Relaxed structures: Fm-3m Pt(100) on P4/mbm Mo3B2(100)

5 cells of Pt(100) on 2 of Mo3B2(100), with [031] along [010]; the film is strained by +1.0% and −3.4% in the plane and +2.0% along its normal. The learned potential PET-MAD placed the film on the substrate, for up to three pairs of terminations. DFT then relaxed up to 6 Å on each side of the interface, with the rest of the substrate held and the rest of the film rigid, and the same atoms of each slab alone.

The interface (B16Mo24Pt30), relaxed in r2SCAN+rVV10:
70
Lattice="0 6.0104 0 -6.2842 0 0 0 0 35.84" pbc="T T F"
Mo -4.713 0.924 6.662
Mo -1.57 0.924 6.662
B -3.142 5.398 7.01
B 0 5.398 7.01
Mo -6.282 3.009 7.418
Mo -3.139 3.009 7.418
B -3.142 0.691 8.239
B 0.001 0.691 8.239
Mo -4.713 4.936 8.594
Mo -1.571 4.936 8.594
Mo -4.714 1.992 9.417
Mo -1.572 1.992 9.417
B -3.143 3.67 9.824
B -0.001 3.67 9.824
Mo -3.142 6.007 10.532
Mo 0 6.007 10.532
B -3.142 2.329 11.16
B 0 2.329 11.16
Mo -4.713 4.043 11.544
Mo -1.571 4.043 11.544
Mo -4.712 1.041 12.429
Mo -1.572 1.045 12.442
B -6.283 5.327 12.845
B -3.146 5.333 12.84
Mo -6.28 3.001 13.495
Mo -3.147 3.001 13.497
B -6.28 0.662 14.184
B -3.143 0.664 14.197
Mo -1.583 4.983 14.539
Mo -4.709 5.009 14.568
Mo -4.717 1.924 15.398
Mo -1.571 1.917 15.42
B -3.146 3.688 15.76
B -0.011 3.708 15.755
Mo -0.051 0.035 16.596
Mo -3.102 0.048 16.7
B -3.123 2.383 17.124
B -0.03 2.424 17.078
Mo -4.71 4.028 17.319
Mo -1.595 4.043 17.357
Pt -4.904 1.409 18.343
Pt -0.972 0.143 19.065
Pt -2.505 2.359 19.208
Pt -3.475 5.121 19.27
Pt -6.241 3.619 19.377
Pt -0.511 1.825 21.244
Pt -4.286 3.067 21.22
Pt -5.468 5.517 21.182
Pt -2.999 0.72 21.313
Pt -1.772 4.291 21.278
Pt -1.108 0.07 23.245
Pt -4.91 1.279 23.231
Pt -6.152 3.679 23.224
Pt -3.655 4.884 23.247
Pt -2.391 2.489 23.27
Pt -3.02 0.677 25.231
Pt -0.506 1.879 25.231
Pt -4.277 3.081 25.231
Pt -1.763 4.283 25.231
Pt -5.534 5.485 25.231
Pt -1.135 0.076 27.229
Pt -4.906 1.279 27.229
Pt -2.392 2.481 27.229
Pt -6.163 3.683 27.229
Pt -3.649 4.885 27.229
Pt -3.023 0.679 29.18
Pt -0.509 1.881 29.18
Pt -4.28 3.083 29.18
Pt -1.766 4.286 29.18
Pt -5.536 5.488 29.18

The strained slab of Fm-3m Pt(100) alone (Pt30), relaxed in r2SCAN+rVV10:
30
Lattice="0 6.0104 0 -6.2842 0 0 0 0 23.04" pbc="T T F"
Pt -1.124 0.06 6.592
Pt -4.895 1.262 6.592
Pt -2.381 2.464 6.592
Pt -6.152 3.666 6.592
Pt -3.638 4.868 6.592
Pt -3.009 0.66 8.535
Pt -0.495 1.863 8.535
Pt -4.266 3.065 8.535
Pt -1.752 4.267 8.535
Pt -5.522 5.469 8.535
Pt -1.122 0.059 10.519
Pt -4.893 1.261 10.519
Pt -2.379 2.463 10.519
Pt -6.15 3.665 10.519
Pt -3.636 4.867 10.519
Pt -3.006 0.659 12.515
Pt -0.493 1.861 12.515
Pt -4.263 3.064 12.515
Pt -1.749 4.266 12.515
Pt -5.52 5.468 12.515
Pt -1.121 0.059 14.513
Pt -4.892 1.261 14.513
Pt -2.378 2.463 14.513
Pt -6.149 3.665 14.513
Pt -3.635 4.867 14.513
Pt -3.009 0.662 16.463
Pt -0.495 1.864 16.463
Pt -4.266 3.066 16.463
Pt -1.752 4.268 16.463
Pt -5.523 5.47 16.463

The interface (B16Mo24Pt30), relaxed in r2SCAN+rVV10:
70
Lattice="0 6.0104 0 -6.2842 0 0 0 0 35.84" pbc="T T F"
B -6.282 2.411 6.521
B -3.14 2.411 6.521
Mo -4.715 3.976 6.828
Mo -1.573 3.976 6.828
Mo -4.713 1.036 7.522
Mo -1.571 1.036 7.522
B -6.283 5.343 7.936
B -3.141 5.343 7.936
Mo -3.144 3.031 8.675
Mo -0.002 3.031 8.675
B -3.142 0.703 9.236
B 0 0.703 9.236
Mo -4.712 5.011 9.709
Mo -1.569 5.011 9.709
Mo -4.713 1.947 10.617
Mo -1.571 1.947 10.617
B -3.142 3.688 10.965
B 0 3.688 10.965
Mo -3.142 0 11.64
Mo 0 0 11.64
B -3.145 2.332 12.321
B -0.002 2.333 12.323
Mo -4.711 4.029 12.682
Mo -1.571 4.025 12.684
Mo -4.722 1.05 13.593
Mo -1.579 1.051 13.586
B -3.146 5.347 13.938
B -0.008 5.35 13.94
Mo -3.14 3.012 14.683
Mo -0.008 3.009 14.695
B -3.155 0.71 15.328
B -0.01 0.695 15.329
Mo -4.732 4.981 15.649
Mo -1.604 5.025 15.65
Mo -4.711 1.897 16.553
Mo -1.56 1.928 16.552
B -3.175 3.79 16.923
B -0.031 3.76 16.928
Mo -6.248 5.94 17.613
Mo -3.176 5.997 17.62
Pt -3.036 2.827 18.774
Pt -0.557 3.764 18.998
Pt -5.362 1.647 19.355
Pt -1.599 0.464 19.53
Pt -4.495 5.056 19.543
Pt -2.377 4.565 21.274
Pt -3.571 1.028 21.368
Pt -1.052 2.283 21.375
Pt -4.867 3.36 21.479
Pt -6.146 5.8 21.488
Pt -1.745 0.405 23.372
Pt -5.493 1.603 23.432
Pt -2.962 2.813 23.375
Pt -0.496 4.013 23.418
Pt -4.222 5.213 23.404
Pt -3.616 1.003 25.391
Pt -1.103 2.205 25.391
Pt -4.873 3.407 25.391
Pt -2.359 4.609 25.391
Pt -6.13 5.811 25.391
Pt -1.731 0.403 27.389
Pt -5.502 1.605 27.389
Pt -2.988 2.807 27.389
Pt -0.475 4.009 27.389
Pt -4.245 5.211 27.389
Pt -3.619 1.005 29.339
Pt -1.105 2.207 29.339
Pt -4.876 3.41 29.339
Pt -2.362 4.612 29.339
Pt -6.133 5.814 29.339

The interface (B16Mo24Pt30), relaxed in r2SCAN+rVV10:
70
Lattice="0 6.0104 0 -6.2842 0 0 0 0 35.84" pbc="T T F"
Mo -3.146 0.13 6.554
Mo -0.004 0.13 6.554
B -3.146 2.267 7.248
B -0.004 2.267 7.248
Mo -4.711 4.006 7.575
Mo -1.569 4.006 7.575
Mo -4.714 0.981 8.404
Mo -1.572 0.981 8.404
B -3.144 5.27 8.748
B -0.001 5.27 8.748
Mo -3.144 2.999 9.476
Mo -0.002 2.999 9.476
B -3.142 0.673 10.17
B 0 0.673 10.17
Mo -4.714 4.98 10.51
Mo -1.571 4.98 10.51
Mo -4.713 1.969 11.438
Mo -1.571 1.969 11.438
B -3.142 3.682 11.795
B 0 3.682 11.795
Mo -3.142 0 12.471
Mo 0 0 12.471
B -3.141 2.338 13.148
B -6.282 2.347 13.165
Mo -4.716 4.052 13.507
Mo -1.565 4.058 13.52
Mo -4.713 1.051 14.397
Mo -1.563 1.063 14.384
B -3.137 5.326 14.831
B -0.006 5.33 14.842
Mo -3.15 3.002 15.496
Mo -6.26 3.019 15.573
B -3.135 0.651 16.08
B -0.023 0.674 16.1
Mo -4.728 5.019 16.504
Mo -1.589 5.038 16.5
Mo -4.691 1.718 17.328
Mo -1.603 1.86 17.29
B -3.082 3.636 17.692
B -6.139 3.638 18.011
Pt -1.567 4.253 19.127
Pt -5.34 5.479 19.082
Pt -2.831 0.638 19.284
Pt -0.226 1.845 19.436
Pt -4.097 3.144 19.434
Pt -0.915 0.013 21.314
Pt -4.672 1.192 21.379
Pt -2.161 2.453 21.373
Pt -5.918 3.683 21.408
Pt -3.384 4.872 21.385
Pt -2.773 0.644 23.38
Pt -0.271 1.833 23.355
Pt -4.039 3.038 23.372
Pt -1.524 4.245 23.365
Pt -5.298 5.449 23.374
Pt -0.898 0.038 25.354
Pt -4.668 1.24 25.354
Pt -2.155 2.442 25.354
Pt -5.925 3.644 25.354
Pt -3.412 4.846 25.354
Pt -2.784 0.639 27.353
Pt -0.27 1.841 27.353
Pt -4.04 3.043 27.353
Pt -1.527 4.245 27.353
Pt -5.297 5.447 27.353
Pt -0.9 0.04 29.303
Pt -4.671 1.242 29.303
Pt -2.157 2.444 29.303
Pt -5.928 3.646 29.303
Pt -3.414 4.848 29.303
